Relaxed point defects in Nb3AsS3 (P63/m)

Each is one defect in a periodic cell, named by the atoms that it adds and removes. Nearby atoms may have rearranged, and its site needn't be the most stable one. Unless it was free, the lattice is the bulk crystal's, which may come from another functional.

One interstitial He atom (As8HeNb24S24), relaxed in r2SCAN with the lattice free:
57
Lattice="4.8317 8.3687 0 4.8317 -8.3687 0 0 0 -14.0684" pbc="T T T"
As 4.832 -2.79 -13.189
S 6.56 0.462 -13.188
Nb 4.123 0.954 -13.188
S 1.952 2.457 -13.188
Nb 6.776 3.094 -13.188
Nb 3.596 4.321 -13.188
S 5.983 5.45 -13.188
S 3.683 -5.454 -11.43
Nb 6.07 -4.319 -11.429
Nb 2.888 -3.097 -11.429
S 7.713 -2.453 -11.43
Nb 5.537 -0.952 -11.429
S 3.099 -0.462 -11.43
As 4.832 2.79 -11.43
As 4.832 -2.79 -9.672
S 6.563 0.463 -9.672
Nb 4.124 0.952 -9.671
S 1.951 2.454 -9.672
Nb 6.776 3.096 -9.671
Nb 3.594 4.321 -9.671
S 5.981 5.452 -9.672
S 3.683 -5.453 -7.913
Nb 6.07 -4.32 -7.913
Nb 2.887 -3.096 -7.913
S 7.712 -2.453 -7.913
Nb 5.538 -0.952 -7.913
S 3.1 -0.463 -7.913
As 4.832 2.79 -7.914
As 4.832 -2.79 -6.155
S 6.564 0.463 -6.155
Nb 4.125 0.952 -6.155
S 1.951 2.453 -6.155
Nb 6.776 3.096 -6.155
Nb 3.594 4.32 -6.155
S 5.98 5.453 -6.155
S 3.682 -5.452 -4.397
Nb 6.069 -4.321 -4.397
Nb 2.887 -3.096 -4.397
S 7.712 -2.454 -4.397
Nb 5.539 -0.952 -4.397
S 3.1 -0.463 -4.397
As 4.832 2.79 -4.397
As 4.832 -2.79 -2.638
S 6.564 0.462 -2.638
Nb 4.126 0.952 -2.639
S 1.95 2.453 -2.638
Nb 6.776 3.097 -2.639
Nb 3.594 4.319 -2.639
S 5.981 5.454 -2.638
S 3.68 -5.45 -0.88
Nb 6.068 -4.321 -0.88
Nb 2.888 -3.094 -0.88
S 7.711 -2.457 -0.88
Nb 5.54 -0.954 -0.88
S 3.104 -0.462 -0.88
As 4.832 2.79 -0.879
He 0 0 0
